Relaxed structures: amorphous Sn36In35Zr17Zn12 oxide

A learned potential made each cell by melting and quenching, and DFT then relaxed it at 0 K.

A cell of the glass, with its volume free (In12O61Sn13Zn5Zr6), relaxed in r2SCAN+rVV10:
97
Lattice="10.7548 0 0 0 10.7548 0 0 0 10.7548" pbc="T T T"
O 4.231 2.18 0.233
O 5.301 7.575 0.189
O 10.453 8.286 0.238
In 10.458 2.795 0.255
O 9.013 1.172 0.398
Zr 5.583 0.359 0.494
O 9.061 4.312 0.469
In 10.494 10.301 0.584
O 6.365 4.654 0.807
O 2.777 7.603 0.904
O 3.546 4.823 0.998
Sn 7.055 8.235 0.954
In 2.565 1.166 1.115
O 0.865 5.439 1.092
O 1.662 10.125 1.39
O 6.595 1.95 1.528
Zr 10.097 6.804 1.507
Sn 5.022 3.435 1.584
O 1.213 2.665 1.694
In 4.378 6.631 2.022
O 4.255 0.274 2.128
O 6.566 9.987 2.084
In 7.892 4.192 2.279
O 8.59 8.272 2.302
Sn 8.107 0.88 2.455
Sn 1.99 4.385 2.468
O 6.361 6.931 2.531
Sn 2.198 8.657 2.565
O 9.804 10.63 2.553
O 0.422 7.841 2.941
O 9.078 2.603 3.006
O 3.541 3.035 2.969
O 8.931 5.82 2.959
O 4.078 8.482 3.245
O 5.961 3.969 3.378
O 2.841 5.925 3.449
Zr 5.212 10.235 3.775
Sn 7.801 7.262 3.903
O 0.652 4.282 3.963
O 1.711 9.96 4.097
O 6.994 0.642 4.176
In 10.408 9.61 4.27
Sn 10.507 2.582 4.552
Sn 4.706 3.026 4.67
O 4.283 1.088 4.763
O 6.322 8.446 4.961
O 9.753 0.762 5.14
Zn 1.619 5.667 5.11
O 1.643 1.994 5.232
O 8.967 8.453 5.166
O 8.03 6.004 5.51
Sn 2.537 0.206 5.603
O 4.171 9.676 5.715
O 9.086 3.364 5.782
O 0.451 7.109 5.797
In 7.899 1.497 5.986
O 6.249 2.921 5.995
O 3.571 3.902 6.001
Sn 4.783 7.799 6.135
O 3.029 6.845 6.251
Zn 7.611 9.143 6.436
O 5.561 5.977 6.505
O 0.94 4.468 6.749
Zr 7.077 4.603 6.734
Sn 9.475 6.795 6.738
O 1.204 9.768 6.722
Zr 2.158 3.014 7.238
O 6.971 10.735 7.196
O 3.111 0.93 7.505
Zn 4.018 5.343 7.532
Zr 1.618 7.772 7.474
O 0.528 1.768 7.592
In 10.024 3.513 7.794
O 8.229 7.944 7.784
O 8.723 5.19 7.948
In 4.947 10.658 8.009
O 8.352 2.3 8.061
O 4.733 8.543 8.054
O 0.007 7.048 8.359
Sn 1.003 0.075 8.503
O 6.197 4.439 8.601
O 3.37 3.889 8.719
O 2.926 6.63 8.925
O 1.966 9.106 9.056
O 9.888 10.187 9.05
In 8.078 0.591 9.172
Zn 5.044 2.988 9.23
O 5.968 1.287 9.312
Zn 9.394 8.188 9.346
O 0.646 3.804 9.412
In 7.626 5.144 9.934
Sn 3.675 8.301 9.95
In 2.093 5.133 10.115
O 4.13 10.253 10.109
O 1.051 1.05 10.282
O 7.101 9.845 10.384
O 8.272 6.954 10.702

A cell of the glass, with its volume free (In14O63Sn13Zn4Zr6), relaxed in r2SCAN+rVV10:
100
Lattice="10.9261 0 0 0 10.9261 0 0 0 10.9261" pbc="T T T"
O 6.808 4.077 0.148
O 3.702 3.554 0.203
O 4.796 1.268 0.338
O 2.915 8.244 0.549
O 5.551 9.395 0.51
In 0.071 2.885 0.674
O 0.515 9.766 0.682
O 9.725 1.216 0.802
O 1.103 4.834 0.842
O 6.788 6.894 1.15
O 1.88 1.607 1.259
O 8.979 9.474 1.3
In 5.388 3.191 1.371
O 6.921 0.582 1.535
Zr 8.688 7.415 1.631
Zn 8.655 0.432 2.245
O 10.648 7.134 2.339
O 10.246 3.897 2.405
In 5.703 9.975 2.533
In 3.006 8.163 2.611
In 10.847 9.287 2.646
O 5.102 4.904 2.668
Sn 0.765 5.409 2.706
Sn 2.863 1.568 2.93
O 8.163 5.65 2.987
Sn 6.27 6.488 3.111
O 4.966 8.056 3.123
O 3.677 10.573 3.127
O 4.758 2.175 3.151
O 2.514 6.232 3.23
O 7.551 8.288 3.319
O 2.2 3.567 3.473
O 1.589 9.13 3.785
O 9.634 10.615 3.753
Sn 8.999 4.074 4.001
O 6.702 10.845 4.195
In 3.821 4.844 4.372
O 1.614 1.197 4.459
O 7.317 3.065 4.511
O 10.924 5.137 4.613
Zr 5.838 1.638 4.934
O 10.154 2.606 4.883
Zr 8.069 9.426 4.918
O 5.758 6.065 5.083
Zn 10.578 0.707 5.164
Sn 1.129 3.221 5.197
O 9.701 8.17 5.166
Zr 2.791 10.2 5.16
O 4.148 0.709 5.736
O 4.894 3.441 5.723
O 8.552 5.197 5.707
O 3.818 8.768 5.873
O 2.399 4.561 6.032
Sn 10.103 6.381 6.061
In 6.734 4.431 6.272
O 9.207 10.661 6.446
O 0.929 7.367 6.46
O 7.047 8.697 6.454
O 1.178 10.458 6.478
In 5.3 7.576 6.589
O 6.625 1.109 6.793
O 0.927 2.257 6.945
In 10.655 9.068 6.987
O 4.076 6.075 7.264
Zn 4.833 0.583 7.601
In 3.915 3.806 7.627
O 8.665 2.926 7.655
O 10.846 5.229 7.659
Zr 2.151 6.388 7.735
O 9.407 7.495 7.797
Sn 8.304 0.89 7.876
O 5.995 4.043 8.198
In 1.348 0.653 8.261
Zn 7.754 8.451 8.346
O 3.557 1.861 8.419
In 10.738 3.215 8.365
O 2.854 8.197 8.681
O 2.374 4.66 8.801
O 6.055 7.66 8.82
O 10.085 0.996 8.887
O 7.986 5.541 8.91
O 0.034 9.551 9.028
O 5.294 10.283 8.97
Sn 7.691 3.573 9.346
Sn 9.932 6.108 9.329
O 8.085 10.129 9.42
O 7.275 1.616 9.541
O 0.933 6.833 9.644
O 1.168 2.32 9.807
O 2.489 10.688 9.788
Zr 4.504 8.523 9.904
O 9.772 4.042 10.078
In 6.395 6.027 10.236
Sn 1.512 8.798 10.162
Sn 3.038 1.737 10.442
O 4.412 6.466 10.411
Sn 9.829 10.521 10.527
Sn 6.328 0.145 10.556
In 2.762 5.34 10.739
O 9.151 7.287 10.662

A cell of the glass, with its volume free (In12O62Sn13Zn4Zr7), relaxed in r2SCAN+rVV10:
98
Lattice="10.755 0 0 0 10.755 0 0 0 10.755" pbc="T T T"
O 4.053 8.46 0.112
O 1.906 3.675 0.193
O 6.681 7.379 0.231
Zn 7.046 2.834 0.266
Sn 3.884 3.675 0.427
O 2.743 0.65 0.502
O 7.083 4.865 0.606
Zn 0.753 0.744 0.701
O 5.239 2.272 0.668
O 10.013 4.118 0.756
O 4.085 5.722 0.795
In 8.284 10.527 0.855
O 10.269 9.839 0.964
Sn 5.716 8.888 1.141
O 8.181 1.747 1.437
O 1.483 6.618 1.489
O 9.003 6.623 1.765
In 1.088 4.612 1.904
In 4.138 1.113 2.01
In 0.275 8.245 2.132
O 0.427 1.904 2.282
O 3.377 3.138 2.376
Sn 7.197 5.915 2.396
O 7.309 9.407 2.38
Sn 9.376 2.923 2.504
Sn 4.027 6.24 2.745
O 5.676 7.463 2.662
O 4.655 9.927 2.716
O 1.55 9.829 2.837
O 7.802 3.983 3.11
O 5.491 5.057 3.373
O 10.503 4.41 3.5
O 2.519 5.073 3.571
O 2.977 1.023 3.798
O 3.104 7.645 3.807
Sn 0.724 0.746 3.925
O 9.994 10.043 4.104
O 0.314 7.329 4.235
Zr 6.225 9.082 4.196
Sn 3.072 9.698 4.153
O 9.513 1.853 4.349
O 7.779 6.313 4.322
O 6.666 0.455 4.481
Zr 3.257 3.099 4.52
O 5.212 2.705 4.588
Sn 9.717 5.844 4.775
Zr 6.748 4.102 4.903
Sn 8.514 0.242 5.155
Sn 2.078 6.309 5.156
O 1.327 2.297 5.266
O 7.827 9.033 5.365
O 5.483 7.626 5.524
O 4.593 9.962 5.495
O 1.588 10.309 5.519
Zn 10.413 3.103 5.838
O 8.833 4.305 5.757
O 3.313 4.765 5.912
In 10.607 8.941 5.892
Sn 5.589 1.177 6.108
O 0.575 5.351 6.093
O 7.098 2.585 6.323
O 2.609 7.763 6.345
O 3.786 1.914 6.497
O 9.333 7.036 6.455
In 7.289 7.151 6.513
O 6.527 5.148 6.642
O 9.705 0.047 6.728
In 1.975 1.081 7.11
Zr 4.35 8.271 7.129
O 6.822 0.21 7.377
O 9.832 2.688 7.653
O 0.467 8.407 7.74
Zr 8 3.99 7.772
In 3.158 4.556 7.953
In 10.729 6.42 8.005
O 1.856 2.907 8.209
O 6.226 7.922 8.2
O 4.211 9.92 8.329
In 8.727 1.035 8.375
O 3.954 6.755 8.585
O 1.478 -0.001 8.77
O 9.709 4.744 8.948
O 7.497 5.661 8.944
Zn 6.478 9.803 8.898
O 1.58 5.509 9.021
O 7.547 2.639 9.174
O 4.655 4.319 9.416
Zr 0.321 3.272 9.478
In 10.521 9.271 9.491
O 8.572 10.06 9.501
Zr 5.739 6.29 9.623
O 9.92 7.232 9.855
Sn 2.978 9.985 9.891
O 10.364 1.554 10.089
In 2.477 6.853 10.358
O 1.55 8.684 10.428
Sn 8.886 5.756 10.639
O 6.233 10.417 10.747

A cell of the glass, with its volume free (In14O65Sn14Zn4Zr6), relaxed in r2SCAN+rVV10:
103
Lattice="11.0945 0 0 0 11.0945 0 0 0 11.0945" pbc="T T T"
O 3.739 3.634 0.117
O 7.379 7.233 0.117
Zr 7.802 9.285 0.093
O 1.396 1.99 0.275
Zn 5.222 7.632 0.28
Sn 0.341 8.27 0.305
Sn 5.74 3.487 0.438
O 8.61 0.487 0.531
O 5.886 1.535 0.727
Sn 8.621 5.668 0.756
O 5.945 9.414 0.769
O 1.6 4.752 1.138
O 7.597 3.768 1.335
O 10.133 4.408 1.45
In 4.828 10.914 1.413
O 10.1 7.082 1.476
O 1.798 7.457 1.515
Zr 3.418 5.595 1.629
O 0.39 9.761 1.722
Zn 7.502 1.596 1.845
In 1.864 0.997 2.027
O 5.214 4.676 1.992
O 8.435 9.51 1.993
Zn 9.889 10.924 2.07
O 4.493 7.315 2.154
In 0.414 5.714 2.548
O 3.047 10.462 2.475
O 11.066 1.374 2.633
O 7.873 6.063 2.638
Sn 1.805 8.917 2.945
In 8.678 7.881 3.173
O 3.198 2.132 3.337
Sn 6.86 4.439 3.267
O 8.545 0.914 3.355
O 6.267 2.563 3.38
O 5.763 10.985 3.41
O 2.539 5.432 3.568
In 9.974 2.426 3.956
O 0.51 7.39 3.959
In 5.144 7.521 4.071
O 0.154 4.204 4.216
Sn 4.929 1.493 4.378
O 3.126 8.331 4.43
O 9.376 9.534 4.444
O 6.902 8.586 4.493
O 1.024 9.91 4.542
Sn 7.547 10.669 4.475
In 2.216 3.504 4.625
O 8.457 3.879 4.56
O 5.77 5.463 4.578
O 9.014 7.068 5.171
In 2.251 6.58 5.371
In 9.925 5.245 5.496
Zr 10.73 8.552 5.512
O 3.853 0.349 5.686
O 6.586 1.089 5.737
O 4.439 2.884 5.833
In 2.61 9.869 5.896
O 9.798 1.858 5.97
O 1.653 2.115 6.134
O 4.474 6.966 6.054
O 2.812 4.784 6.2
Sn 4.861 4.885 6.336
In 7.921 2.714 6.424
O 0.409 6.571 6.476
Zr 7.74 8.229 6.543
O 8.018 10.27 6.454
O 0.543 9.798 6.934
O 6.61 4.214 7.032
In 0.208 0.945 7.081
O 5.902 9.201 7.103
Sn 3.38 1.693 7.2
O 9.379 4.699 7.395
O 9.581 8.281 7.436
O 3.061 8.846 7.622
Zr 6.524 11.073 7.744
O 6.837 6.988 7.877
Sn 4.803 7.735 7.947
O 2.067 0.511 8.222
O 4.336 5.746 8.198
O 4.637 0.401 8.309
O 7.628 1.742 8.292
In 10.859 5.756 8.483
O 10.216 0.123 8.643
O 3.501 2.982 8.707
In 7.586 5.161 8.66
Sn 10.834 9.268 8.751
Sn 3.158 10.133 9.291
O 7.517 10.446 9.417
O 1.24 4.567 9.468
O 0.393 7.397 9.501
Sn 3.287 4.801 9.576
Sn 8.845 1.056 9.743
O 4.585 8.67 9.702
O 9.93 2.665 10.014
O 6.171 4.534 9.979
O 9.246 5.438 9.963
O 1.336 9.626 10.057
Zn 3.049 1.93 10.319
O 9.789 9.113 10.496
O 3.718 6.301 10.827
O 3.492 0.18 10.917
Zr 0.245 3.57 11.071

A cell of the glass, with its volume free (In12O61Sn13Zn5Zr6), relaxed in r2SCAN+rVV10:
97
Lattice="10.6754 0 0 0 10.6754 0 0 0 10.6754" pbc="T T T"
O 10.462 5.02 0.029
O 4.803 6.254 0.045
In 8.101 1.122 0.419
O 6.726 3.865 0.428
Sn 8.552 4.614 0.432
O 2.088 6.057 0.384
In 2.643 2.256 0.83
O 3.457 8.687 0.788
O 7.703 6.517 0.91
O 3.704 4.048 1.06
O 10.667 7.371 1.198
Zr 5.076 10.224 1.152
O 1.278 10.252 1.305
O 7.028 10.36 1.478
O 5.205 1.684 1.706
O 0.854 3.074 1.674
Sn 3.825 6.947 1.743
O 5.761 8.116 1.694
Sn 10.154 9.225 1.709
Zr 0.745 5.063 1.94
In 5.544 3.884 2.013
O 7.93 2.156 2.334
O 9.392 4.534 2.261
O 9.728 0.399 2.435
Zr 9.833 2.524 2.904
Sn 7.159 7.161 2.914
O 8.611 8.582 2.931
O 2.818 2.04 2.981
O 5.211 5.843 2.953
O 2.255 6.159 2.966
O 4.026 10.394 3.022
In 1.86 0.063 3.314
In 7.836 0.13 3.364
O 3.775 8.033 3.541
Sn 4.737 1.59 3.646
O 0.702 8.948 3.709
O 5.776 3.284 4.005
O 0.424 4.308 3.998
O 7.86 5.661 4.058
O 0.543 1.427 4.228
Sn 2.058 7.603 4.403
O 6.045 0.28 4.548
O 6.374 8.202 4.553
O 8.819 2.517 4.801
In 1.9 2.97 4.793
Sn 4.679 9.385 4.755
Zn 9.8 5.58 4.853
Zn 4.609 5.763 4.883
O 8.703 10.302 5.225
O 3.743 1.891 5.343
Zr 7.387 3.98 5.284
Zn 10.201 8.821 5.357
O 2.782 9.92 5.396
O 0.607 6.823 5.526
O 3.046 4.406 5.856
O 3.438 7.112 5.913
In 10.061 1.25 6.023
O 8.764 7.66 6.143
O 5.735 4.878 6.166
Sn 7.389 9.067 6.191
O 8.859 4.794 6.386
O 1.292 2.093 6.741
O 5.441 9.317 6.691
Zr 4.549 3.118 6.758
O 0.342 10.018 6.764
O 6.621 2.606 6.923
In 1.877 5.771 6.918
Sn 2.263 0.31 7.235
In 8.467 6.308 7.748
Zn 7.633 1.151 7.807
O 3.955 1.376 7.776
In 4.427 7.799 7.827
O 8.1 9.942 7.854
O 9.527 1.591 8.026
O 0.394 5.335 8.268
O 6.43 7.129 8.405
O 3.313 9.523 8.395
O 3.09 6.348 8.506
O 4.604 3.949 8.662
Zr 10.023 9.74 8.715
Zn 4.997 0.228 8.888
In 0.091 3.088 9.002
O 9.41 7.654 9.03
O 1.15 0.372 9.063
In 6.557 3.453 9.071
O 8.114 4.799 9.108
O 1.018 8.508 9.346
O 6.627 1.375 9.497
O 2.049 3.308 9.695
Sn 3.359 4.914 9.92
Sn 0.378 6.732 9.913
O 5.657 9.344 9.95
Sn 2.278 9.772 10.243
Sn 6.379 7.51 10.397
O 9.301 2.723 10.546
O 3.629 0.578 10.638
O 9.411 10.086 10.595

A cell of the glass, with its volume free (In12O61Sn13Zn5Zr6), relaxed in r2SCAN+rVV10:
97
Lattice="10.6581 0 0 0 10.6581 0 0 0 10.6581" pbc="T T T"
In 5.179 10.271 0.132
O 5.232 6.416 0.305
Sn 0.408 3.056 0.611
O 7.847 5.937 0.831
In 3.431 2.131 1.007
O 2.059 4.179 1.031
In 8.256 0.403 1.145
O 9.403 2.185 1.234
Sn 9.681 6.497 1.212
In 6.83 4.203 1.356
O 1.025 9.501 1.355
In 2.619 8.167 1.538
O 4.672 8.848 1.609
O 1.493 1.599 1.652
Zr 6.451 7.542 1.807
O 0.817 6.729 1.874
O 4.844 3.512 2.033
O 4.77 0.806 2.171
O 3.287 6.129 2.249
O 8.627 7.676 2.501
O 10.411 4.089 2.608
O 7.024 9.674 2.551
O 7.439 2.693 2.723
O 6.235 5.683 2.84
Sn 1.482 5.106 2.858
O 9.356 0.268 2.978
In 1.023 10.642 3.092
Sn 9.457 2.411 3.329
Sn 5.618 2.142 3.462
O 2.77 9.233 3.494
Sn 4.468 5.071 3.554
Zr 4.868 9.929 3.637
O 5.526 7.977 3.755
Sn 8.681 9.193 3.789
O 2.77 3.951 3.866
O 0.503 1.657 4.267
O 0.891 6.131 4.442
O 6.329 0.662 4.639
O 10.612 9.195 4.647
O 3.913 1.428 4.67
O 5.553 3.742 4.704
In 1.883 7.812 4.878
O 8.706 2.773 5.181
O 3.847 6.246 5.172
In 2.209 2.499 5.368
O 7.77 8.572 5.438
O 8.893 5.668 5.581
In 7.288 4.312 5.721
Sn 5.349 7.62 5.689
O 4.763 9.522 5.821
Zn 0.121 5.403 6.085
O 2.144 9.376 6.149
O 0.637 3.612 6.258
O 6.492 6.212 6.344
In 5.221 1.631 6.441
Zn 7.384 10.13 6.605
O 9.212 0.273 6.681
Sn 9.99 2.179 6.68
Sn 0.294 9.879 6.715
O 1.032 1.106 6.92
O 3.353 3.564 6.923
O 1.634 6.76 6.87
Sn 8.375 7.042 6.929
Sn 3.259 5.553 7.198
O 6.383 3.218 7.269
O 4.249 7.493 7.421
O 9.959 8.294 7.569
O 3.639 0.961 7.651
Zr 3.489 9.668 7.728
O 6.424 0.554 7.763
O 7.224 8.466 7.921
O 10.014 5.759 8.014
O 9.005 2.833 8.297
Zn 2.658 2.464 8.544
O 1.492 9.318 8.627
O 4.656 5.485 8.734
O 7.542 6.115 8.669
Zn 7.391 1.756 8.899
Zn 5.515 3.744 8.884
O 2.066 5.277 8.908
Zr 0.906 7.071 8.854
Zr 5.76 7.263 9.111
Sn 8.758 4.641 9.187
O 4.706 9.024 9.224
In 8.641 8.908 9.429
O 1.044 2.105 9.619
O 3.926 3.315 9.965
O 7.162 3.632 10.031
O 10.034 7.54 10.195
O 9.549 10.552 10.184
In 1.117 0.044 10.306
O 2.449 7.229 10.323
O 3.26 0.411 10.433
O 6.722 0.937 10.591
O 10.142 4.764 10.626
Zr 3.391 5.396 10.553
O 6.947 8.456 10.629
